Relaxed structures from a DFT study of S on As's site at the perfect screw dislocation in GaAs (F-43m)

They can include metastable forms and reference structures, such as a clean host or a free molecule. Learned potentials proposed many of the starting structures, and made any amorphous part.

The defect in the dipole's cell (As287Ga288S, net moment 1 μB), relaxed in r2SCAN:
576
Lattice="21.2493 -19.6576 2.0034 20.655 19.6576 -2.0062 0 0 16.0337" pbc="T T T"
Ga 30.097 10.236 -0.964
As 13.842 9.347 -0.755
Ga 13.84 6.893 -0.68
As 27.77 9.467 -0.744
As 25.459 6.177 -0.551
Ga 16.154 10.183 -0.603
Ga 23.123 10.26 -0.563
As 16.152 12.639 -0.576
Ga 25.428 13.562 -0.592
As 18.511 6.121 -0.505
Ga 20.821 6.962 -0.483
As 20.811 9.418 -0.529
As 23.115 12.717 -0.508
Ga 18.461 13.475 -0.48
Ga 18.542 3.668 -0.359
As 18.439 15.929 -0.341
Ga 20.739 16.783 -0.306
Ga 40.725 0.398 0.009
As 20.662 19.233 -0.046
Ga 5.791 0.485 0.106
As 25.699 -3.658 0.386
Ga 14.123 -2.957 0.379
As 5.689 2.924 0.378
Ga 35.971 3.632 0.416
Ga 28.011 -2.806 0.465
Ga 30.026 0.479 0.502
Ga 8.005 3.698 0.615
As 11.853 -3.884 0.692
As 33.683 2.722 0.659
As 8.01 6.164 0.729
As 30.406 -6.936 0.83
Ga 11.81 -6.299 0.773
Ga 31.24 7.024 0.987
As 10.336 9.403 0.976
As 31.276 9.462 1.015
As 9.457 -6.967 1.122
Ga 10.331 6.942 1.059
Ga 32.716 -6.137 1.192
Ga 12.668 10.173 1.204
As 32.7 -3.659 1.269
As 12.73 2.783 1.328
As 28.91 6.271 1.26
Ga 26.609 10.288 1.303
Ga 28.855 3.849 1.395
As 15.02 6.088 1.37
As 17.326 9.377 1.418
As 24.293 9.454 1.427
As 26.613 12.747 1.366
Ga 14.983 13.447 1.417
Ga 7.042 -2.765 1.525
Ga 15.035 3.631 1.519
As 21.988 6.153 1.531
Ga 17.333 6.921 1.474
Ga 24.297 6.998 1.462
Ga 19.638 10.214 1.474
As 19.629 12.669 1.517
Ga 21.936 13.513 1.519
As 4.742 -3.637 1.58
Ga 35.026 -2.921 1.569
As 26.603 2.899 1.625
As 10.715 -0.569 1.658
As 19.71 2.848 1.683
Ga 22.012 3.697 1.672
As 21.905 15.966 1.669
As 34.923 -0.47 1.913
Ga 12.948 0.368 1.916
Ga 26.594 0.423 1.918
As 17.502 -0.456 2.022
As 24.326 -0.403 1.993
Ga 2.284 0.439 1.994
Ga 19.794 0.4 1.967
Ga 37.236 0.374 2
As 6.963 -0.33 2.088
As 19.992 -16.809 2.271
Ga 22.3 -15.954 2.294
As 22.194 -3.696 2.287
Ga 17.572 -2.907 2.272
Ga 24.496 -2.843 2.325
As 22.281 -13.501 2.438
As 19.922 -6.99 2.439
Ga 22.232 -6.147 2.442
As 15.27 -3.754 2.401
As 37.168 2.817 2.362
Ga 4.532 3.732 2.398
Ga 17.634 -12.739 2.49
Ga 24.595 -12.661 2.511
As 17.62 -10.284 2.541
As 24.593 -10.204 2.542
Ga 19.935 -9.445 2.488
Ga 15.281 -6.207 2.537
As 15.314 -13.573 2.605
As 26.911 -6.903 2.601
As 29.263 -3.62 2.605
Ga 10.613 -2.914 2.612
Ga 26.907 -9.358 2.674
As 9.179 3.013 2.717
Ga 12.966 -9.475 2.765
As 12.97 -7.026 2.773
Ga 29.242 -6.09 2.777
Ga 32.45 3.66 2.808
As 32.464 6.125 2.873
Ga 29.975 0.633 3.028
Ga 9.079 0.609 3.064
As 11.525 6.107 3.132
Ga 30.095 10.277 3.073
As 33.922 -7.035 3.188
Ga 8.286 -6.096 3.193
Ga 11.527 3.641 3.227
Ga 31.568 -2.908 3.33
As 30.101 3.042 3.315
Ga 13.845 6.911 3.332
Ga 27.754 7.04 3.309
As 13.837 9.369 3.257
As 27.77 9.489 3.289
As 8.315 -3.626 3.361
Ga 16.155 10.184 3.405
Ga 23.12 10.253 3.448
As 16.152 12.638 3.432
Ga 25.425 13.552 3.413
As 36.227 -3.756 3.547
As 18.504 6.111 3.505
As 25.452 6.193 3.468
Ga 20.816 6.955 3.527
As 20.808 9.411 3.48
As 23.113 12.709 3.499
Ga 18.461 13.477 3.528
Ga 3.548 -2.833 3.642
As 16.221 2.809 3.586
Ga 25.453 3.738 3.607
Ga 38.526 -2.909 3.681
As 23.161 2.886 3.707
Ga 18.533 3.655 3.654
As 18.439 15.932 3.666
Ga 20.738 16.787 3.706
As 38.473 -0.456 3.936
As 27.869 -0.338 3.921
As 3.393 -0.393 3.979
As 20.946 -0.428 3.999
Ga 16.266 0.371 3.967
Ga 23.218 0.436 3.974
Ga 33.894 0.362 4.043
Ga 40.761 0.4 3.992
As 20.657 19.236 3.978
As 13.938 -0.483 4.068
Ga 5.659 0.44 4.067
As 23.477 -16.77 4.274
Ga 18.825 -15.998 4.314
As 18.734 -3.73 4.292
Ga 21.034 -2.877 4.262
As 31.659 -0.569 4.324
Ga 18.761 -6.182 4.438
As 25.689 -3.641 4.391
Ga 14.081 -2.927 4.387
As 5.712 2.908 4.385
Ga 35.987 3.634 4.436
As 18.803 -13.543 4.471
As 25.761 -13.473 4.522
Ga 21.116 -12.697 4.453
As 21.105 -10.241 4.494
Ga 23.421 -9.4 4.53
As 16.452 -7.022 4.527
As 23.41 -6.943 4.472
Ga 27.995 -2.777 4.454
Ga 16.459 -9.475 4.564
Ga 25.726 -6.099 4.561
Ga 14.137 -12.753 4.655
Ga 28.076 -12.653 4.694
As 14.144 -10.305 4.718
As 28.077 -10.201 4.7
As 11.746 -3.661 4.679
As 33.686 2.779 4.662
Ga 8 3.834 4.674
As 30.413 -6.968 4.842
Ga 11.76 -6.144 4.777
As 7.988 6.255 4.752
Ga 30.404 -9.422 4.929
Ga 31.267 6.956 4.945
As 10.34 9.41 4.987
As 31.284 9.413 5.005
Ga 10.335 6.954 5.065
As 9.446 -6.925 5.151
Ga 32.766 -6.298 5.185
As 32.806 -3.881 5.248
Ga 12.67 10.172 5.24
As 28.942 6.198 5.265
Ga 26.595 10.301 5.32
As 12.723 2.734 5.368
Ga 28.93 3.742 5.391
As 15.013 6.072 5.379
As 17.324 9.373 5.427
As 24.287 9.453 5.443
As 26.596 12.75 5.385
Ga 14.989 13.432 5.434
Ga 7.061 -2.81 5.503
Ga 15.031 3.608 5.538
As 21.983 6.156 5.545
Ga 17.328 6.914 5.485
Ga 24.29 6.997 5.481
Ga 19.637 10.214 5.483
As 19.631 12.671 5.525
Ga 21.942 13.518 5.527
As 4.747 -3.653 5.582
Ga 35.078 -2.965 5.566
As 26.629 2.925 5.612
Ga 9.043 0.557 5.67
As 19.708 2.849 5.697
Ga 22.009 3.702 5.693
As 21.915 15.974 5.675
As 35.143 -0.515 5.91
Ga 26.694 0.479 5.883
As 17.495 -0.463 5.973
As 6.834 -0.388 6.021
As 24.402 -0.383 5.994
Ga 2.292 0.439 6.039
Ga 19.776 0.399 5.952
Ga 37.385 0.368 5.998
Ga 12.853 0.329 6.132
As 20.011 -16.81 6.279
Ga 22.313 -15.959 6.299
As 22.205 -3.685 6.302
Ga 17.561 -2.91 6.269
Ga 24.507 -2.827 6.34
As 22.289 -13.505 6.445
As 15.262 -3.761 6.384
As 37.205 2.806 6.36
Ga 4.537 3.731 6.38
Ga 17.631 -12.733 6.499
Ga 24.6 -12.662 6.521
As 24.59 -10.209 6.55
Ga 19.939 -9.438 6.5
As 19.927 -6.983 6.453
Ga 15.278 -6.214 6.534
Ga 22.239 -6.14 6.454
As 15.317 -13.568 6.613
As 17.624 -10.277 6.555
As 26.9 -6.93 6.603
As 29.224 -3.658 6.583
As 9.171 2.871 6.649
Ga 12.958 -9.476 6.74
Ga 26.909 -9.386 6.676
As 12.959 -7.024 6.724
Ga 29.223 -6.115 6.774
Ga 10.611 -3.014 6.827
Ga 32.428 3.642 6.785
As 31.641 -0.594 6.902
As 32.461 6.105 6.872
Ga 31.569 -3.026 7.137
As 10.698 -0.589 7.082
As 11.508 6.103 7.137
Ga 30.106 10.229 7.072
As 33.923 -7.04 7.245
Ga 8.264 -6.1 7.226
Ga 11.481 3.641 7.203
As 30.116 2.9 7.338
Ga 13.839 6.891 7.34
Ga 27.765 7.033 7.283
As 13.841 9.344 7.269
As 27.771 9.477 7.283
As 8.272 -3.645 7.408
Ga 16.155 10.177 7.418
As 16.153 12.631 7.449
Ga 25.426 13.563 7.432
As 18.51 6.122 7.517
As 25.464 6.184 7.475
Ga 20.819 6.964 7.54
As 20.808 9.42 7.492
Ga 23.12 10.263 7.459
As 23.113 12.72 7.514
Ga 18.462 13.471 7.539
As 36.236 -3.776 7.57
Ga 3.562 -2.825 7.648
As 16.242 2.814 7.605
Ga 25.498 3.728 7.634
Ga 38.531 -2.922 7.697
As 23.187 2.889 7.714
Ga 18.54 3.67 7.666
As 18.443 15.925 7.681
Ga 20.74 16.781 7.715
Ga 33.806 0.297 7.832
As 27.758 -0.4 7.95
As 38.484 -0.474 7.98
As 3.491 -0.381 7.999
As 20.927 -0.421 7.998
Ga 16.429 0.379 7.974
Ga 23.22 0.436 7.958
Ga 40.756 0.396 8.02
As 20.666 19.231 7.978
As 14.188 -0.506 8.058
Ga 5.793 0.484 8.125
Ga 29.954 0.578 8.249
As 23.483 -16.768 8.286
Ga 18.847 -15.991 8.32
As 18.723 -3.722 8.298
Ga 21.025 -2.87 8.268
Ga 18.753 -6.177 8.446
As 25.696 -3.659 8.398
Ga 14.123 -2.956 8.399
As 5.69 2.924 8.396
Ga 35.992 3.604 8.412
As 18.812 -13.539 8.474
As 25.766 -13.472 8.534
Ga 21.122 -12.696 8.458
As 21.109 -10.243 8.502
Ga 23.423 -9.402 8.54
As 16.441 -7.016 8.537
As 23.411 -6.949 8.481
Ga 28.012 -2.82 8.485
Ga 16.448 -9.472 8.573
Ga 25.725 -6.111 8.568
As 33.691 2.713 8.592
Ga 8.005 3.699 8.633
Ga 14.13 -12.746 8.656
Ga 28.073 -12.631 8.739
As 14.126 -10.284 8.724
As 28.077 -10.183 8.726
As 11.853 -3.882 8.711
As 8.01 6.164 8.747
As 30.405 -6.953 8.846
Ga 11.81 -6.297 8.794
Ga 30.41 -9.413 8.941
Ga 31.298 6.926 8.96
As 10.335 9.404 8.997
As 31.299 9.392 9.022
As 9.461 -6.971 9.15
Ga 10.33 6.944 9.077
Ga 32.723 -6.176 9.19
As 32.725 -3.711 9.245
Ga 12.665 10.182 9.226
As 12.727 2.784 9.347
As 28.945 6.253 9.259
Ga 26.61 10.286 9.326
Ga 28.996 3.833 9.36
As 15.017 6.091 9.392
As 17.323 9.378 9.442
As 24.293 9.456 9.448
As 26.614 12.746 9.389
Ga 14.977 13.449 9.438
Ga 7.041 -2.764 9.547
Ga 15.03 3.633 9.54
Ga 17.331 6.923 9.495
Ga 24.299 7 9.481
Ga 19.634 10.217 9.495
As 19.624 12.671 9.54
Ga 21.932 13.515 9.54
As 4.739 -3.636 9.603
Ga 35.05 -2.962 9.559
As 26.698 2.902 9.622
As 21.99 6.154 9.552
As 10.713 -0.568 9.677
As 19.715 2.849 9.706
Ga 22.019 3.698 9.697
As 21.9 15.967 9.693
As 34.958 -0.519 9.847
Ga 12.946 0.369 9.935
Ga 26.622 0.427 9.929
As 17.504 -0.455 10.045
As 24.347 -0.397 10.006
Ga 37.264 0.343 9.978
Ga 2.287 0.439 10.015
Ga 19.797 0.401 9.996
As 6.96 -0.329 10.11
As 20.028 -16.811 10.284
Ga 22.325 -15.951 10.31
As 22.201 -3.692 10.304
Ga 17.572 -2.907 10.292
Ga 24.505 -2.838 10.343
As 37.221 2.789 10.331
As 15.27 -3.755 10.421
Ga 4.536 3.733 10.419
As 22.287 -13.498 10.456
Ga 17.629 -12.746 10.502
Ga 24.598 -12.659 10.529
Ga 19.935 -9.445 10.505
As 19.924 -6.99 10.456
Ga 22.235 -6.144 10.46
As 15.313 -13.59 10.603
As 17.621 -10.288 10.556
As 24.595 -10.202 10.56
As 26.913 -6.904 10.616
Ga 15.281 -6.209 10.556
As 29.277 -3.625 10.601
Ga 10.611 -2.913 10.63
Ga 26.908 -9.357 10.691
As 9.176 3.015 10.735
Ga 32.543 3.57 10.736
Ga 12.965 -9.48 10.78
As 12.969 -7.031 10.793
Ga 29.244 -6.088 10.788
Ga 30.07 0.59 10.788
As 32.505 6.05 10.894
Ga 9.078 0.61 11.083
Ga 30.109 10.246 11.067
As 33.913 -7.025 11.214
Ga 8.287 -6.098 11.213
Ga 11.525 3.643 11.245
As 11.523 6.111 11.151
Ga 31.598 -2.872 11.251
As 30.199 2.974 11.306
Ga 27.775 7.01 11.308
As 13.831 9.381 11.28
As 27.781 9.465 11.3
As 8.314 -3.627 11.381
Ga 13.841 6.92 11.352
Ga 16.15 10.192 11.427
Ga 25.423 13.552 11.43
As 18.503 6.111 11.523
As 25.466 6.182 11.477
Ga 20.814 6.956 11.542
As 20.806 9.412 11.497
Ga 23.118 10.254 11.465
As 16.141 12.648 11.458
As 23.112 12.709 11.517
Ga 18.452 13.482 11.549
As 36.215 -3.755 11.573
As 16.219 2.808 11.603
Ga 25.503 3.725 11.598
Ga 38.516 -2.915 11.7
Ga 3.544 -2.831 11.664
As 23.197 2.884 11.717
Ga 18.53 3.655 11.671
As 18.424 15.937 11.693
Ga 20.725 16.789 11.728
As 27.957 -0.323 11.886
Ga 33.912 0.279 11.947
As 38.455 -0.463 11.955
As 3.389 -0.393 12.003
As 20.969 -0.425 12.02
Ga 16.264 0.37 11.986
Ga 23.252 0.433 11.997
Ga 40.746 0.395 12.01
As 20.639 19.238 12.001
As 31.663 -0.582 12.131
As 13.936 -0.485 12.086
Ga 5.655 0.442 12.089
As 23.483 -16.77 12.297
Ga 18.862 -15.999 12.317
As 18.74 -3.73 12.309
Ga 21.041 -2.875 12.28
As 25.712 -3.632 12.402
Ga 14.079 -2.929 12.405
S 33.861 2.645 12.419
As 5.711 2.91 12.407
Ga 36.037 3.571 12.368
As 18.803 -13.547 12.483
As 25.764 -13.471 12.54
Ga 21.116 -12.696 12.47
As 21.107 -10.241 12.511
Ga 23.423 -9.396 12.548
As 16.454 -7.027 12.545
As 23.416 -6.939 12.488
Ga 18.763 -6.184 12.455
Ga 28.025 -2.758 12.453
Ga 16.46 -9.481 12.579
Ga 25.734 -6.091 12.576
Ga 14.151 -12.764 12.655
Ga 28.077 -12.648 12.712
As 14.147 -10.316 12.731
As 28.079 -10.195 12.718
As 11.745 -3.665 12.696
Ga 7.999 3.837 12.693
Ga 11.758 -6.15 12.792
As 7.989 6.259 12.77
Ga 30.404 -9.408 12.947
As 30.413 -6.952 12.859
Ga 31.256 6.928 12.928
As 10.338 9.421 13.004
As 31.288 9.391 13.011
Ga 10.335 6.963 13.083
As 9.451 -6.948 13.159
Ga 32.757 -6.245 13.206
As 32.767 -3.825 13.257
As 28.951 6.154 13.276
Ga 12.664 10.198 13.26
Ga 26.599 10.291 13.325
As 12.722 2.734 13.384
Ga 28.979 3.69 13.393
As 15.013 6.073 13.394
As 17.323 9.375 13.443
As 26.598 12.742 13.396
Ga 7.06 -2.808 13.518
Ga 17.327 6.916 13.501
Ga 24.294 6.99 13.486
As 24.29 9.447 13.453
Ga 19.636 10.216 13.499
As 19.629 12.673 13.541
Ga 14.973 13.462 13.455
Ga 21.94 13.519 13.543
As 4.746 -3.653 13.6
Ga 35.04 -2.932 13.578
As 26.66 2.912 13.619
Ga 15.029 3.608 13.553
As 21.985 6.153 13.555
Ga 9.042 0.558 13.688
As 19.713 2.847 13.705
Ga 22.016 3.699 13.692
As 21.912 15.975 13.691
As 35.081 -0.473 13.936
Ga 26.786 0.468 13.884
As 17.5 -0.465 13.987
As 6.834 -0.387 14.038
As 24.464 -0.381 14.011
Ga 37.343 0.349 14.018
Ga 19.783 0.397 13.965
Ga 12.851 0.328 14.148
Ga 2.278 0.439 14.06
As 20.007 -16.813 14.301
Ga 22.31 -15.961 14.321
As 22.216 -3.685 14.317
Ga 17.562 -2.912 14.284
As 15.262 -3.765 14.399
Ga 24.524 -2.827 14.352
As 37.154 2.792 14.376
Ga 4.531 3.732 14.4
As 22.288 -13.505 14.462
Ga 17.616 -12.763 14.516
Ga 24.6 -12.66 14.538
Ga 19.932 -9.449 14.517
As 19.926 -6.99 14.469
Ga 15.277 -6.219 14.549
Ga 22.24 -6.142 14.47
As 15.29 -13.622 14.619
As 17.614 -10.299 14.57
As 24.593 -10.205 14.567
As 26.908 -6.918 14.619
As 29.24 -3.624 14.601
Ga 12.96 -9.487 14.75
Ga 26.912 -9.376 14.693
As 12.958 -7.033 14.739
As 9.172 2.872 14.667
Ga 29.229 -6.083 14.788
Ga 10.61 -3.015 14.842
As 32.427 6.213 14.934
As 31.631 -0.494 15.035
As 10.696 -0.59 15.099
Ga 8.265 -6.105 15.229
Ga 31.572 -2.914 15.174
Ga 11.482 3.642 15.219
As 11.509 6.104 15.151
As 33.907 -7.006 15.269
Ga 27.761 7.02 15.292
As 8.272 -3.649 15.418
Ga 32.124 3.874 15.365
As 29.974 2.832 15.48
As 36.201 -3.739 15.593
As 16.243 2.813 15.616
Ga 25.484 3.721 15.629
Ga 38.505 -2.91 15.722
Ga 3.56 -2.824 15.663
As 23.177 2.883 15.717
Ga 33.741 0.288 15.929
As 38.444 -0.462 16.017
As 3.488 -0.38 16.013
As 20.937 -0.423 16.007
As 27.803 -0.382 16.017
Ga 16.428 0.377 15.985
Ga 23.237 0.43 15.959
As 14.187 -0.507 16.071
As 23.474 -16.768 16.309
Ga 18.811 -15.999 16.332
As 18.724 -3.724 16.313
Ga 21.028 -2.872 16.28
As 18.802 -13.547 16.493
Ga 21.116 -12.701 16.473
As 21.106 -10.247 16.519
As 23.411 -6.95 16.498
Ga 18.753 -6.18 16.461
As 25.765 -13.47 16.551
Ga 16.446 -9.477 16.587
Ga 23.42 -9.404 16.556
As 16.44 -7.02 16.552
Ga 25.727 -6.11 16.584
Ga 14.146 -12.76 16.683
As 14.123 -10.294 16.737
As 28.078 -10.177 16.743
Ga 28.073 -12.627 16.756
Ga 30.41 -9.4 16.959
